Relaxed structures from a DFT study of the aqueous cleavage of the Si-O bond of SiF3-OSiH3 (a cluster model of SiO2) by F⁻ with NH4⁺; 3 further explicit waters, its parts already together

They can include metastable forms and fragments. Learned potentials proposed many of the starting structures.

The reactants' complex (4 F, 13 H, 1 N, 4 O and 2 Si atoms, singlet), relaxed in B3LYP-D4 in a continuum of water:
24
pbc="F F F"
F 0.675 -1.821 -3.109
Si 0.114 -1.374 -1.685
F 0.653 -2.494 -0.698
F 0.853 -0.002 -1.396
O -1.458 -1.28 -1.798
Si -2.973 -0.991 -1.172
F 1.723 -0.088 1.912
N -0.633 2.249 0.199
O 2.051 2.277 0.952
O -0.607 -0.454 0.917
O 3.356 -1.737 0.727
H -3.934 -1.359 -2.232
H -3.174 -1.83 0.027
H -3.091 0.445 -0.842
H -1.248 2.897 0.701
H 0.372 2.434 0.448
H -0.837 1.261 0.48
H -0.774 2.362 -0.81
H 2.318 2.875 1.665
H 1.982 1.369 1.372
H 0.294 -0.36 1.356
H -1.166 -0.913 1.56
H 2.724 -1.112 1.178
H 2.783 -2.353 0.246

The products' complex (4 F, 13 H, 1 N, 4 O and 2 Si atoms, singlet), relaxed in B3LYP-D4 in a continuum of water:
24
pbc="F F F"
F 1.118 1.944 -1.632
Si -0.023 2.295 -0.441
F -1.117 2.681 0.791
F -0.23 3.786 -1.083
O 0.371 -1.222 -1.617
Si 1.972 -1.169 -2.038
F 1.162 2.138 0.7
N -0.565 -1.72 1.08
O 1.256 -0.06 2.473
O -0.923 0.991 -0.932
O -2.899 -0.046 0.677
H 2.183 -0.429 -3.306
H 2.801 -0.558 -0.969
H 2.383 -2.582 -2.221
H -0.199 -1.782 0.111
H -1.478 -1.227 1.052
H -0.679 -2.656 1.479
H 0.112 -1.161 1.651
H -3.233 0.501 1.406
H -0.107 -0.36 -1.463
H 1.321 0.73 1.903
H 2.155 -0.423 2.498
H -1.693 0.742 -0.37
H -3.69 -0.411 0.25

An intermediate (4 F, 13 H, 1 N, 4 O and 2 Si atoms, singlet), relaxed in B3LYP-D4 in a continuum of water:
24
pbc="F F F"
F 0.627 0.117 -1.651
Si -0.319 -1.287 -1.391
F 0.95 -2.281 -1.857
F -0.915 -1.15 -2.97
O 0.12 -1.251 0.291
Si -0.392 -2.197 1.533
F -1.354 -2.605 -1.123
N 1.998 0.623 1.037
O -1.309 1.742 0.824
O -1.793 -0.138 -0.915
O 0.812 2.61 -0.664
H 0.315 -1.708 2.746
H -0.046 -3.628 1.34
H -1.853 -2.082 1.768
H 1.784 1.512 0.551
H 1.943 0.76 2.052
H 1.297 -0.104 0.732
H 2.945 0.317 0.791
H 0.984 3.405 -1.191
H -1.625 0.59 -0.229
H -2.223 0.277 -1.68
H -2.052 2.353 0.944
H -0.61 2.258 0.358
H 0.717 1.866 -1.295

An intermediate (4 F, 13 H, 1 N, 4 O and 2 Si atoms, singlet), relaxed in B3LYP-D4 in a continuum of water:
24
pbc="F F F"
F 0.018 -2.64 -2.479
Si 0.166 -1.358 -1.482
F 1.82 -1.321 -1.761
F 0.037 0.162 -2.078
O 0.389 -1.571 0.146
Si -0.632 -1.923 1.41
F -1.544 -1.372 -1.295
N 1.455 2.045 -0.214
O -2.854 1.004 -0.839
O 2.66 -0.174 1.087
O -1.09 2.133 0.931
H 0.237 -2.116 2.593
H -1.388 -3.167 1.136
H -1.568 -0.805 1.664
H 1.363 1.829 -1.213
H 1.999 1.283 0.254
H 1.941 2.94 -0.102
H 0.496 2.099 0.214
H -3.719 0.814 -0.445
H -2.462 0.126 -1.028
H 3.517 -0.463 0.738
H 2.009 -0.812 0.727
H -1.098 1.565 1.717
H -1.752 1.723 0.319

An intermediate (4 F, 13 H, 1 N, 4 O and 2 Si atoms, singlet), relaxed in B3LYP-D4 in a continuum of water:
24
pbc="F F F"
F 1.341 -0.61 -1.348
Si -0.171 -1.407 -1.436
F 0.569 -2.814 -0.827
F 0.104 -1.875 -3.027
O -0.38 -1.009 0.463
Si 0.11 -2.027 1.719
F -1.678 -2.179 -1.381
N 1.894 1.458 0.382
O -1.719 1.068 1.216
O -0.91 0.111 -1.811
O -0.455 2.477 -0.723
H 1.577 -2.191 1.699
H -0.588 -3.326 1.656
H -0.293 -1.305 2.949
H 1.107 2.059 0.049
H 1.854 0.582 -0.177
H 2.792 1.93 0.24
H 1.775 1.244 1.378
H -1.362 1.781 0.634
H -1.861 0.023 -1.966
H -0.919 -0.182 0.731
H -1.477 1.321 2.12
H -0.691 3.227 -1.287
H -0.616 1.642 -1.253
